Relaxed point defects in GeNaAc3Te3 (I4132)

Each is one defect in a periodic cell, named by the atoms that it adds and removes. Nearby atoms may have rearranged, and its site needn't be the most stable one. Unless it was free, the lattice is the bulk crystal's, which may come from another functional.

Ge in place of one Te atom (Ac24Ge9Na8Te23, charge -1, atomic moments summing to 0.5 μB), relaxed in r2SCAN+rVV10:
64
Lattice="0 0 -13.2415 0 13.2415 0 13.2415 0 0" pbc="T T T"
Ac 4.871 1.684 -11.721
Ac 8.393 4.976 -11.723
Te 8.279 1.619 -11.553
Ge 1.659 1.667 -11.602
Ac 11.688 1.785 -11.617
Ac 1.59 4.928 -11.643
Ge 11.582 4.984 -11.568
Te 1.706 8.317 -11.598
Na 4.977 8.287 -11.605
Te 8.245 8.334 -11.593
Te 5.013 11.561 -11.594
Na 8.281 11.605 -11.609
Te 11.549 11.597 -11.636
Te 4.999 5.021 -11.52
Ac 11.588 8.178 -11.505
Ac 1.659 11.708 -11.515
Ac 1.658 1.58 -8.402
Ac 11.591 5.063 -8.399
Te 5.011 1.7 -8.289
Na 8.281 1.675 -8.296
Te 11.548 1.659 -8.254
Te 8.237 4.936 -8.276
Na 4.953 4.974 -8.288
Te 4.971 8.246 -8.327
Ge 11.594 8.285 -8.281
Ac 1.569 8.37 -8.26
Ac 11.691 11.498 -8.287
Ge 1.658 11.592 -8.284
Te 8.279 11.631 -8.326
Te 1.695 4.977 -8.231
Ac 8.38 8.272 -8.193
Ac 4.867 11.593 -8.189
Ac 11.493 8.284 -5.073
Ac 1.749 11.567 -5.063
Te 1.616 1.663 -5.012
Te 8.316 1.657 -5.026
Na 11.592 1.672 -4.98
Te 11.626 4.937 -4.98
Te 4.917 4.976 -5.019
Ge 8.279 8.281 -4.974
Ac 5.066 8.38 -4.977
Ac 8.178 11.5 -4.966
Ge 4.964 11.588 -4.978
Ac 4.973 1.57 -4.87
Ac 8.271 5.055 -4.854
Te 1.659 8.205 -4.9
Te 11.587 11.635 -4.939
Na 1.646 4.893 -4.742
Ac 4.968 11.707 -1.757
Ge 4.977 1.634 -1.677
Te 11.559 1.583 -1.714
Ac 8.165 1.789 -1.669
Ac 4.946 4.879 -1.651
Ge 8.278 4.966 -1.658
Ac 8.289 8.162 -1.749
Te 11.641 8.323 -1.668
Te 1.622 11.538 -1.671
Na 11.606 11.59 -1.668
Ac 1.727 1.708 -1.622
Ac 11.612 4.958 -1.572
Na 1.673 8.047 -1.588
Te 4.934 8.288 -1.628
Te 8.323 11.583 -1.63
Ge 1.659 4.832 -1.524

Ge in place of one Na atom (Ac24Ge9Na7Te24, charge +1), relaxed in r2SCAN+rVV10:
64
Lattice="0 0 -13.2415 0 13.2415 0 13.2415 0 0" pbc="T T T"
Te 11.53 11.58 -11.757
Ac 4.874 1.653 -11.676
Ac 8.365 4.968 -11.677
Te 8.276 1.612 -11.553
Ge 1.652 1.655 -11.591
Ac 11.68 1.759 -11.582
Ac 1.566 4.877 -11.591
Te 4.965 5.005 -11.553
Ge 11.585 4.964 -11.602
Te 1.688 8.278 -11.635
Na 4.961 8.268 -11.582
Te 8.235 8.321 -11.594
Te 5.003 11.539 -11.604
Na 8.256 11.584 -11.574
Ac 11.582 8.169 -11.483
Ac 1.661 11.683 -11.489
Ac 1.65 1.567 -8.37
Ac 11.583 5.053 -8.367
Te 5 1.694 -8.276
Na 8.263 1.67 -8.273
Te 8.235 4.931 -8.281
Na 4.962 4.966 -8.281
Te 4.962 8.24 -8.319
Ge 11.585 8.291 -8.276
Ac 1.567 8.367 -8.28
Ac 11.682 11.493 -8.279
Ge 1.639 11.587 -8.28
Te 8.286 11.636 -8.319
Te 11.535 1.643 -8.238
Te 1.69 4.968 -8.243
Ac 8.359 8.278 -8.191
Ac 4.873 11.587 -8.193
Ac 11.489 8.271 -5.073
Ac 1.758 11.587 -5.069
Te 1.611 1.69 -4.967
Te 8.318 1.655 -5.006
Na 11.604 1.674 -4.97
Te 11.634 4.929 -4.954
Na 1.665 4.961 -4.982
Te 4.926 4.964 -5.007
Ge 8.276 8.281 -4.965
Ac 5.053 8.362 -4.971
Ac 8.173 11.495 -4.977
Ge 4.97 11.586 -4.956
Ac 4.963 1.567 -4.878
Ac 8.276 5.058 -4.884
Te 1.651 8.238 -4.928
Te 11.59 11.636 -4.808
Ac 8.267 8.171 -1.754
Ac 4.957 11.687 -1.756
Te 11.576 1.507 -1.703
Ge 4.964 1.644 -1.657
Ac 8.171 1.763 -1.66
Ac 5.049 4.877 -1.66
Te 1.639 5.007 -1.707
Ge 8.287 4.972 -1.658
Na 1.675 8.258 -1.664
Te 11.635 8.458 -1.651
Te 1.505 11.538 -1.665
Ge 11.541 11.549 -1.652
Ac 1.755 1.658 -1.564
Ac 11.485 4.965 -1.559
Te 4.925 8.289 -1.613
Te 8.453 11.595 -1.607

Ge in place of one Na atom (Ac24Ge9Na7Te24, charge -1), relaxed in r2SCAN+rVV10:
64
Lattice="0 0 -13.2415 0 13.2415 0 13.2415 0 0" pbc="T T T"
Ac 4.868 1.65 -11.687
Ac 8.371 4.982 -11.69
Ge 1.656 1.659 -11.58
Ac 11.672 1.73 -11.596
Ac 1.546 4.873 -11.591
Ge 11.579 4.965 -11.578
Te 1.695 8.276 -11.608
Na 4.962 8.28 -11.588
Te 8.231 8.329 -11.616
Te 5.003 11.545 -11.575
Te 11.547 11.587 -11.624
Te 8.271 1.631 -11.532
Te 4.958 5.005 -11.538
Ac 11.578 8.192 -11.462
Na 8.288 11.602 -11.498
Ac 1.633 11.676 -11.509
Ac 1.647 1.551 -8.368
Ac 11.58 5.067 -8.365
Na 8.282 1.65 -8.258
Te 5.006 1.696 -8.274
Te 8.233 4.915 -8.287
Na 4.969 4.967 -8.264
Te 4.946 8.233 -8.321
Ge 11.575 8.275 -8.261
Ac 1.543 8.378 -8.257
Ac 11.665 11.49 -8.326
Ge 1.656 11.584 -8.275
Te 8.265 11.627 -8.269
Te 11.546 1.664 -8.23
Te 1.696 4.966 -8.233
Ac 8.353 8.271 -8.191
Ac 4.867 11.582 -8.173
Te 8.328 1.619 -4.996
Te 1.628 1.706 -4.966
Te 4.912 4.948 -5
Na 1.643 4.98 -4.959
Te 11.625 4.97 -4.968
Ge 8.202 8.207 -5.029
Ac 11.408 8.349 -5.006
Ac 5.041 8.354 -4.966
Ac 1.775 11.588 -5.049
Ge 4.976 11.576 -4.964
Te 11.644 11.741 -5.029
Ac 4.98 1.545 -4.86
Na 11.6 1.738 -4.947
Ac 8.27 5.045 -4.881
Te 1.616 8.244 -4.908
Ac 8.227 11.414 -4.888
Ge 10.837 10.842 -2.395
Ac 8.346 8.23 -1.823
Ac 4.911 11.668 -1.751
Te 11.582 1.611 -1.684
Ge 4.962 1.658 -1.655
Ac 8.187 1.774 -1.652
Ac 5.062 4.87 -1.652
Te 1.658 5.005 -1.695
Ge 8.271 4.976 -1.66
Te 1.613 11.549 -1.655
Ac 1.726 1.637 -1.564
Ac 11.483 4.914 -1.57
Te 11.736 8.209 -1.59
Na 1.735 8.292 -1.637
Te 4.967 8.267 -1.612
Te 8.206 11.644 -1.5

Ge in place of one Ac atom (Ac23Ge9Na8Te24, charge +1), loosely relaxed in r2SCAN+rVV10:
64
Lattice="0 0 -13.2415 0 13.2415 0 13.2415 0 0" pbc="T T T"
Ac 4.968 1.625 -11.693
Ac 1.648 11.476 -11.708
Te 11.56 11.557 -11.66
Ac 8.385 4.965 -11.635
Te 1.707 8.2 -11.614
Na 4.995 8.246 -11.567
Te 8.239 8.306 -11.559
Te 5.009 11.515 -11.623
Na 8.285 11.555 -11.62
Ge 1.702 1.513 -11.531
Te 8.283 1.597 -11.522
Ac 11.64 1.72 -11.459
Ge 11.622 4.923 -11.519
Te 4.982 4.965 -11.494
Ac 1.586 4.853 -11.414
Ac 11.572 8.146 -11.449
Ge 2.042 0.656 -9.281
Ge 1.676 11.645 -8.438
Te 4.437 1.7 -8.323
Ac 11.64 5.005 -8.277
Te 4.955 8.312 -8.311
Ge 11.587 8.346 -8.255
Ac 1.542 8.365 -8.253
Ac 11.62 11.568 -8.315
Te 8.262 11.665 -8.341
Na 8.474 1.696 -8.246
Te 11.608 1.658 -8.203
Te 8.222 4.933 -8.238
Na 4.887 5.049 -8.242
Te 1.699 5.087 -8.165
Ac 8.378 8.274 -8.154
Ac 4.947 11.631 -8.205
Ac 1.757 11.752 -5.091
Te 8.246 1.701 -5.009
Na 11.617 1.705 -4.979
Te 4.915 5.019 -4.968
Ac 11.492 8.33 -5.032
Ac 5.053 8.422 -4.959
Ac 8.183 11.538 -4.965
Ge 4.954 11.655 -5.013
Te 11.597 11.683 -4.967
Ac 4.882 1.637 -4.879
Te 1.585 1.758 -4.855
Na 1.643 4.989 -4.939
Te 11.62 4.979 -4.894
Ge 8.268 8.324 -4.947
Te 1.652 8.378 -4.93
Ac 8.273 5.105 -4.834
Ac 4.989 11.707 -1.79
Ac 8.202 1.78 -1.663
Na 1.646 8.248 -1.686
Ac 8.276 8.208 -1.727
Te 1.606 11.557 -1.743
Na 11.564 11.609 -1.69
Te 11.586 1.62 -1.599
Ac 1.745 1.682 -1.579
Ge 4.948 1.667 -1.619
Ac 5.061 4.909 -1.606
Te 1.662 5.004 -1.552
Ge 8.276 4.981 -1.61
Te 4.916 8.306 -1.602
Te 11.628 8.333 -1.62
Te 8.32 11.618 -1.628
Ac 11.51 4.97 -1.5

Ge in place of one Ac atom (Ac23Ge9Na8Te24, charge -1), loosely relaxed in r2SCAN+rVV10:
64
Lattice="0 0 -13.2415 0 13.2415 0 13.2415 0 0" pbc="T T T"
Ac 8.392 4.957 -11.656
Te 1.69 8.233 -11.663
Ac 4.886 1.627 -11.63
Te 8.286 1.604 -11.555
Ge 11.601 4.958 -11.555
Na 4.951 8.262 -11.571
Te 8.234 8.305 -11.586
Te 5.033 11.519 -11.609
Na 8.293 11.579 -11.606
Te 11.547 11.578 -11.647
Ge 1.676 1.522 -11.531
Ac 11.687 1.741 -11.498
Te 4.982 4.986 -11.52
Ac 11.592 8.177 -11.471
Ac 1.67 11.637 -11.536
Ac 1.579 4.852 -11.447
Ge 1.687 1.06 -8.869
Ge 1.658 11.643 -8.409
Na 8.281 1.646 -8.297
Te 4.853 1.684 -8.301
Na 4.905 4.946 -8.253
Te 8.257 4.923 -8.257
Ac 11.658 5.038 -8.318
Te 4.976 8.277 -8.315
Ge 11.582 8.315 -8.269
Ac 1.566 8.439 -8.295
Te 8.274 11.627 -8.333
Ac 11.677 11.567 -8.296
Te 11.675 1.655 -8.232
Te 1.704 5.095 -8.204
Ac 8.381 8.277 -8.176
Ac 4.875 11.658 -8.207
Ac 11.494 8.314 -5.06
Ac 1.736 11.724 -5.083
Te 8.287 1.683 -5.018
Na 11.639 1.684 -4.982
Na 1.651 4.941 -4.989
Te 4.923 5.007 -4.981
Ge 8.272 8.299 -4.962
Ac 5.048 8.41 -4.976
Ac 8.165 11.521 -4.978
Ge 4.953 11.62 -4.982
Ac 4.885 1.616 -4.903
Te 11.623 4.962 -4.919
Ac 8.273 5.084 -4.857
Te 1.651 8.33 -4.942
Te 11.575 11.658 -4.939
Te 1.597 1.726 -4.836
Ac 8.277 8.187 -1.751
Ac 4.963 11.707 -1.762
Ac 8.171 1.758 -1.66
Na 1.653 8.261 -1.673
Te 1.618 11.512 -1.701
Na 11.601 11.607 -1.663
Te 11.576 1.62 -1.642
Ge 4.972 1.663 -1.639
Ac 5.055 4.87 -1.629
Te 1.661 4.993 -1.603
Ge 8.279 4.974 -1.639
Te 4.926 8.284 -1.616
Te 11.623 8.326 -1.647
Te 8.322 11.594 -1.633
Ac 1.746 1.639 -1.494
Ac 11.508 4.966 -1.518

Na in place of one Te atom (Ac24Ge8Na9Te23, charge +1), loosely relaxed in r2SCAN+rVV10:
64
Lattice="0 0 -13.2415 0 13.2415 0 13.2415 0 0" pbc="T T T"
Ac 4.876 1.644 -11.663
Ac 1.555 4.872 -11.748
Ge 1.66 1.665 -11.602
Ac 11.686 1.727 -11.572
Ac 8.367 4.937 -11.615
Ge 11.58 4.951 -11.58
Te 1.704 8.278 -11.619
Na 4.979 8.259 -11.554
Te 8.238 8.289 -11.562
Te 5.004 11.529 -11.567
Na 8.28 11.563 -11.555
Te 11.551 11.557 -11.616
Te 8.282 1.594 -11.527
Te 4.967 4.994 -11.511
Ac 11.582 8.164 -11.475
Ac 1.656 11.695 -11.475
Ac 1.657 1.541 -8.391
Te 1.706 4.952 -8.437
Ac 11.593 5.032 -8.361
Na 8.283 1.622 -8.254
Te 5.011 1.68 -8.25
Te 4.96 8.206 -8.279
Ge 11.596 8.245 -8.255
Ac 1.566 8.363 -8.273
Ac 11.683 11.477 -8.259
Ge 1.659 11.569 -8.261
Te 8.276 11.592 -8.283
Te 11.555 1.632 -8.221
Na 4.988 4.943 -8.248
Te 8.24 4.894 -8.24
Ac 8.365 8.245 -8.16
Ac 4.876 11.561 -8.165
Na 1.687 4.814 -5.483
Ac 1.757 11.582 -5.055
Te 8.321 1.629 -4.98
Na 11.573 1.623 -4.952
Te 1.614 1.691 -4.975
Ac 11.482 8.246 -5.045
Ac 4.977 1.538 -4.853
Te 11.686 4.893 -4.924
Te 4.875 4.951 -4.921
Ac 8.284 5.032 -4.854
Ge 8.28 8.242 -4.933
Ac 5.076 8.358 -4.943
Ac 8.189 11.469 -4.935
Ge 4.963 11.564 -4.938
Te 11.6 11.587 -4.899
Te 1.657 8.157 -4.848
Na 1.669 5.858 -2.579
Te 11.593 1.577 -1.686
Ac 8.278 8.163 -1.724
Ac 4.969 11.668 -1.729
Ge 4.977 1.644 -1.641
Ac 8.19 1.68 -1.629
Ac 1.763 1.805 -1.567
Ac 5.136 4.815 -1.576
Ge 8.279 4.95 -1.641
Te 4.875 8.23 -1.585
Te 11.681 8.231 -1.643
Te 8.321 11.545 -1.585
Na 11.576 11.554 -1.636
Te 1.613 11.731 -1.645
Ac 11.424 4.887 -1.51
Na 1.626 8.766 -1.494

Na in place of one Te atom (Ac24Ge8Na9Te23, charge +3), loosely relaxed in r2SCAN+rVV10:
64
Lattice="0 0 -13.2415 0 13.2415 0 13.2415 0 0" pbc="T T T"
Te 1.69 8.237 -11.651
Ac 4.91 1.615 -11.617
Ge 1.674 1.689 -11.609
Ac 11.693 1.716 -11.588
Ac 8.402 4.923 -11.587
Ge 11.631 4.95 -11.607
Te 8.214 8.268 -11.59
Te 4.998 11.511 -11.575
Na 8.28 11.552 -11.556
Te 11.558 11.562 -11.635
Te 8.3 1.587 -11.533
Ac 1.575 4.853 -11.49
Te 4.972 4.981 -11.504
Na 4.962 8.248 -11.547
Ac 11.563 8.18 -11.474
Ac 1.655 11.669 -11.456
Ac 11.563 5.049 -8.354
Ac 1.653 1.525 -8.342
Na 8.276 1.617 -8.251
Te 1.706 4.963 -8.32
Te 4.935 8.204 -8.303
Ge 11.573 8.246 -8.271
Ac 1.538 8.382 -8.289
Ac 11.651 11.487 -8.268
Ge 1.645 11.582 -8.272
Te 8.258 11.606 -8.308
Te 4.991 1.692 -8.228
Te 11.549 1.65 -8.234
Na 4.961 4.945 -8.242
Te 8.216 4.894 -8.236
Ac 8.346 8.265 -8.189
Ac 4.87 11.572 -8.17
Na 1.469 4.734 -5.427
Ac 11.439 8.262 -5.07
Ac 1.731 11.6 -5.065
Te 8.3 1.644 -4.974
Na 11.556 1.608 -4.979
Ac 5.087 8.405 -5.005
Ac 8.179 11.483 -4.969
Te 1.591 1.708 -4.912
Te 11.623 4.894 -4.914
Ac 8.248 5.038 -4.895
Te 1.6 8.217 -4.913
Ge 8.241 8.233 -4.931
Ge 4.941 11.572 -4.926
Te 11.575 11.593 -4.905
Ac 4.959 1.529 -4.845
Te 4.766 4.968 -4.808
Na 2.625 6.336 -2.97
Te 11.646 1.617 -1.708
Ac 8.247 8.174 -1.738
Te 11.614 8.227 -1.656
Ac 4.959 11.625 -1.728
Na 11.559 11.571 -1.651
Ge 4.978 1.625 -1.618
Ac 8.255 1.625 -1.629
Ge 8.351 4.908 -1.624
Te 4.759 8.128 -1.602
Te 8.305 11.519 -1.593
Te 1.595 11.671 -1.65
Ac 1.8 1.579 -1.525
Ac 5.36 4.737 -1.511
Ac 11.396 4.913 -1.53
Na 1.409 8.79 -1.418

Na in place of one Ge atom (Ac24Ge7Na9Te24, charge +3), loosely relaxed in r2SCAN+rVV10:
64
Lattice="0 0 -13.2415 0 13.2415 0 13.2415 0 0" pbc="T T T"
Na 0.743 0.738 -12.489
Ac 4.787 1.639 -11.81
Ac 8.221 5.079 -11.653
Ac 1.432 4.788 -11.603
Te 4.845 4.946 -11.558
Te 1.718 8.028 -11.591
Na 5.039 8.214 -11.567
Te 8.251 8.385 -11.555
Te 5.064 11.563 -11.603
Na 8.313 11.596 -11.587
Te 11.779 11.713 -11.597
Te 8.028 1.654 -11.523
Ge 11.526 4.952 -11.524
Ac 11.161 1.867 -11.403
Ac 11.552 8.197 -11.436
Ac 1.843 11.16 -11.376
Ac 1.64 1.433 -8.447
Te 4.947 1.684 -8.397
Te 1.684 4.844 -8.297
Te 8.222 4.934 -8.262
Na 4.959 4.959 -8.283
Ac 11.56 5.06 -8.287
Te 4.981 8.222 -8.309
Ge 1.722 11.527 -8.289
Te 8.342 11.658 -8.322
Te 11.562 1.639 -8.183
Na 8.216 1.676 -8.204
Ac 1.591 8.222 -8.166
Ge 11.628 8.267 -8.241
Ac 11.731 11.457 -8.236
Ac 4.957 11.561 -8.183
Ac 8.389 8.292 -8.14
Te 1.647 1.714 -5.206
Ac 5.072 1.589 -5.017
Te 8.377 1.689 -4.991
Na 1.676 5.033 -5.025
Te 4.933 4.981 -5.02
Ac 11.517 8.291 -4.992
Ac 5.104 8.389 -4.953
Ac 8.251 11.519 -4.951
Ac 1.809 11.552 -5.042
Ge 5.002 11.627 -4.974
Na 11.586 1.655 -4.925
Te 11.657 4.92 -4.904
Ac 8.29 5.105 -4.853
Te 1.688 8.248 -4.863
Ge 8.307 8.308 -4.934
Te 11.658 11.648 -4.89
Ac 1.864 1.837 -2.074
Ac 5.008 11.728 -1.788
Ge 4.952 1.72 -1.719
Ac 8.195 1.808 -1.685
Ac 5.058 4.956 -1.683
Te 1.638 5.061 -1.68
Ac 8.291 8.249 -1.725
Na 1.653 8.311 -1.652
Ge 8.267 5.002 -1.615
Te 4.919 8.34 -1.585
Te 11.649 8.352 -1.585
Na 11.613 11.613 -1.629
Te 8.352 11.658 -1.593
Te 11.71 1.646 -1.47
Ac 11.453 5.008 -1.515
Te 1.646 11.775 -1.528

Na in place of one Ge atom (Ac24Ge7Na9Te24, charge +4, atomic moments summing to 0.2 μB), loosely relaxed in r2SCAN+rVV10:
64
Lattice="0 0 -13.2415 0 13.2415 0 13.2415 0 0" pbc="T T T"
Na 0.373 0.375 -12.867
Ac 4.852 1.64 -11.806
Ac 8.222 5.099 -11.654
Ac 1.437 4.854 -11.604
Te 1.718 8.046 -11.579
Na 5.044 8.22 -11.565
Te 5.055 11.58 -11.597
Na 8.306 11.591 -11.576
Te 11.749 11.7 -11.573
Te 8.045 1.661 -11.522
Te 4.834 4.932 -11.546
Ge 11.548 4.959 -11.519
Te 8.242 8.395 -11.549
Ac 11.167 1.907 -11.381
Ac 11.54 8.212 -11.419
Ac 1.859 11.166 -11.336
Ac 1.639 1.437 -8.381
Te 4.93 1.697 -8.409
Te 1.698 4.833 -8.314
Te 8.233 4.932 -8.268
Na 4.983 4.98 -8.261
Ac 11.564 5.074 -8.271
Te 4.974 8.231 -8.308
Ge 1.724 11.548 -8.283
Te 8.343 11.663 -8.319
Te 11.578 1.647 -8.186
Na 8.219 1.677 -8.196
Ge 11.633 8.275 -8.234
Ac 11.725 11.461 -8.21
Ac 4.97 11.564 -8.17
Ac 1.587 8.223 -8.144
Ac 8.383 8.294 -8.128
Te 1.661 1.717 -5.19
Ac 5.098 1.586 -5.018
Te 8.396 1.692 -4.997
Na 1.677 5.043 -5.022
Te 4.934 4.972 -5.01
Ac 11.516 8.293 -4.98
Ac 1.823 11.542 -5.029
Ge 5.007 11.632 -4.966
Na 11.594 1.665 -4.935
Te 11.663 4.921 -4.899
Ac 8.294 5.114 -4.858
Ge 8.312 8.312 -4.929
Ac 5.114 8.383 -4.949
Ac 8.26 11.516 -4.947
Te 11.671 11.656 -4.884
Te 1.693 8.242 -4.847
Ac 1.906 1.86 -2.07
Ac 5.033 11.724 -1.784
Ge 4.959 1.725 -1.697
Ac 8.211 1.821 -1.698
Ac 5.074 4.971 -1.68
Te 1.646 5.059 -1.665
Ac 8.294 8.26 -1.726
Na 11.559 11.561 -1.682
Ge 8.276 5.008 -1.609
Na 1.666 8.308 -1.647
Te 4.922 8.344 -1.579
Te 11.657 8.359 -1.569
Te 8.358 11.672 -1.584
Te 11.698 1.67 -1.496
Ac 11.46 5.034 -1.518
Te 1.668 11.752 -1.541

Na in place of one Ac atom (Ac23Ge8Na9Te24, charge -2), relaxed in r2SCAN+rVV10:
64
Lattice="0 0 -13.2415 0 13.2415 0 13.2415 0 0" pbc="T T T"
Ge 1.661 1.654 -11.713
Ac 8.389 4.962 -11.665
Te 1.694 8.271 -11.654
Te 8.276 1.623 -11.568
Ac 4.82 1.666 -11.634
Ge 11.586 4.97 -11.581
Na 4.948 8.294 -11.571
Te 8.242 8.324 -11.59
Te 5.016 11.554 -11.592
Na 8.282 11.608 -11.569
Te 11.545 11.586 -11.623
Ac 11.734 1.75 -11.532
Ac 1.574 4.822 -11.529
Te 4.982 5.025 -11.547
Ac 11.605 8.177 -11.468
Ac 1.66 11.738 -11.437
Na 1.66 1.482 -8.457
Na 8.276 1.643 -8.295
Te 5.044 1.695 -8.283
Na 4.93 4.931 -8.266
Te 8.241 4.937 -8.271
Ac 11.636 5.016 -8.346
Te 4.998 8.243 -8.311
Ac 1.588 8.349 -8.28
Ge 11.576 8.268 -8.267
Ge 1.653 11.464 -8.28
Ac 11.739 11.547 -8.266
Te 8.277 11.609 -8.312
Te 11.507 1.653 -8.242
Te 1.698 4.965 -8.233
Ac 8.395 8.282 -8.186
Ac 4.823 11.641 -8.19
Ac 11.504 8.287 -5.067
Ac 1.738 11.645 -5.113
Te 1.608 1.7 -4.971
Te 8.308 1.666 -5.001
Na 11.631 1.667 -4.998
Na 1.653 4.931 -4.995
Te 4.929 4.992 -4.999
Ge 8.277 8.284 -4.96
Ac 5.051 8.397 -4.974
Ac 8.168 11.51 -4.974
Ge 4.968 11.595 -4.964
Ac 4.913 1.589 -4.92
Te 11.619 4.939 -4.94
Ac 8.275 5.065 -4.87
Te 1.656 8.25 -4.909
Te 11.576 11.63 -4.909
Ac 8.279 8.183 -1.752
Ac 4.95 11.71 -1.757
Te 11.558 1.624 -1.688
Ge 4.983 1.668 -1.669
Ac 8.161 1.748 -1.654
Ac 5.049 4.866 -1.651
Te 1.656 5.026 -1.684
Ge 8.276 4.975 -1.652
Na 1.658 8.28 -1.655
Te 1.618 11.523 -1.664
Ac 1.732 1.655 -1.588
Te 4.935 8.287 -1.614
Te 11.622 8.323 -1.647
Te 8.317 11.589 -1.614
Na 11.605 11.604 -1.639
Ac 11.504 4.965 -1.535

Na in place of one Ac atom (Ac23Ge8Na9Te24, charge -1, atomic moments summing to 0.4 μB), relaxed in r2SCAN+rVV10:
64
Lattice="0 0 -13.2415 0 13.2415 0 13.2415 0 0" pbc="T T T"
Ge 1.662 1.6 -11.684
Ac 8.382 4.973 -11.66
Te 1.694 8.257 -11.657
Te 8.277 1.619 -11.565
Ac 4.87 1.656 -11.638
Ge 11.595 4.962 -11.575
Na 4.957 8.285 -11.568
Te 8.239 8.323 -11.586
Te 5.013 11.547 -11.594
Na 8.284 11.603 -11.575
Te 11.549 11.582 -11.633
Ac 11.685 1.742 -11.531
Ac 1.572 4.857 -11.539
Te 4.975 5.012 -11.539
Ac 11.585 8.175 -11.474
Ac 1.658 11.661 -11.511
Na 1.659 1.539 -8.391
Te 5.023 1.699 -8.279
Na 8.278 1.652 -8.288
Na 4.939 4.936 -8.262
Te 8.246 4.935 -8.268
Ac 11.626 5.023 -8.337
Te 4.985 8.257 -8.312
Ge 11.587 8.285 -8.273
Ac 1.577 8.358 -8.283
Ge 1.648 11.492 -8.334
Ac 11.691 11.543 -8.282
Te 8.274 11.613 -8.316
Te 11.531 1.659 -8.238
Te 1.709 4.984 -8.239
Ac 8.392 8.27 -8.185
Ac 4.867 11.643 -8.193
Ac 11.502 8.29 -5.064
Ac 1.743 11.636 -5.081
Te 8.307 1.67 -5
Na 11.617 1.674 -4.996
Na 1.655 4.936 -4.995
Te 4.927 4.993 -4.994
Ge 8.278 8.288 -4.959
Ac 5.055 8.396 -4.974
Ac 8.17 11.516 -4.963
Ge 4.959 11.601 -4.972
Ac 4.928 1.594 -4.914
Te 1.605 1.694 -4.949
Te 11.627 4.944 -4.938
Ac 8.278 5.066 -4.871
Te 1.659 8.261 -4.932
Te 11.582 11.639 -4.923
Ac 4.969 11.704 -1.762
Te 11.567 1.624 -1.676
Ac 8.163 1.75 -1.667
Te 1.655 5.002 -1.674
Ac 8.279 8.188 -1.745
Na 1.657 8.261 -1.673
Te 1.617 11.519 -1.677
Ac 1.737 1.65 -1.579
Ge 4.966 1.663 -1.647
Ac 5.051 4.869 -1.644
Ge 8.275 4.974 -1.647
Te 4.929 8.287 -1.612
Te 11.625 8.326 -1.647
Te 8.318 11.591 -1.614
Na 11.599 11.608 -1.649
Ac 11.5 4.967 -1.539

Ac in place of one Te atom (Ac25Ge8Na8Te23, charge +3), relaxed in r2SCAN+rVV10:
64
Lattice="0 0 -13.2415 0 13.2415 0 13.2415 0 0" pbc="T T T"
Ac 4.84 1.637 -11.611
Ge 1.613 1.691 -11.567
Ac 1.481 4.87 -11.601
Ac 8.33 4.967 -11.593
Te 1.658 8.25 -11.559
Te 11.511 11.589 -11.569
Te 8.232 1.629 -11.468
Ac 11.61 1.731 -11.542
Te 4.883 5.01 -11.486
Ge 11.544 4.974 -11.515
Na 4.931 8.318 -11.519
Te 8.179 8.306 -11.496
Te 4.956 11.547 -11.508
Na 8.237 11.592 -11.508
Ac 1.61 11.658 -11.482
Ac 11.525 8.204 -11.424
Na 5.3 5.413 -8.608
Ac 1.539 1.463 -8.444
Ac 11.484 5.084 -8.331
Te 5.03 1.625 -8.238
Na 8.27 1.633 -8.207
Te 11.497 1.677 -8.176
Te 8.193 4.922 -8.173
Te 4.895 8.299 -8.204
Ge 11.539 8.288 -8.196
Ac 1.482 8.42 -8.236
Ac 11.605 11.51 -8.222
Ge 1.603 11.589 -8.217
Te 8.227 11.638 -8.238
Te 1.525 5.026 -8.131
Ac 8.331 8.311 -8.107
Ac 4.838 11.587 -8.12
Na 3.697 3.693 -6.938
Te 1.696 1.813 -4.994
Ac 11.405 8.363 -4.991
Ac 1.727 11.658 -5.009
Na 11.542 1.632 -4.923
Te 8.342 1.695 -4.936
Te 11.557 4.945 -4.886
Ge 8.24 8.295 -4.879
Ac 5.072 8.468 -4.861
Ac 8.187 11.529 -4.886
Ge 4.924 11.608 -4.879
Te 11.584 11.677 -4.857
Te 4.889 5.065 -4.783
Ac 8.247 5.095 -4.751
Te 1.622 8.323 -4.809
Ac 5.077 1.462 -4.695
Ac 1.53 5.083 -4.552
Te 11.588 1.65 -1.66
Ac 8.247 8.208 -1.65
Ge 4.944 1.679 -1.569
Ac 8.19 1.745 -1.566
Ge 8.243 4.975 -1.598
Te 11.629 8.3 -1.589
Te 1.581 11.635 -1.625
Na 11.555 11.605 -1.581
Ac 4.933 11.672 -1.644
Ac 1.73 1.696 -1.483
Ac 5.086 4.874 -1.476
Te 4.868 8.26 -1.531
Na 1.616 8.448 -1.515
Te 8.29 11.597 -1.544
Ac 11.425 4.973 -1.424
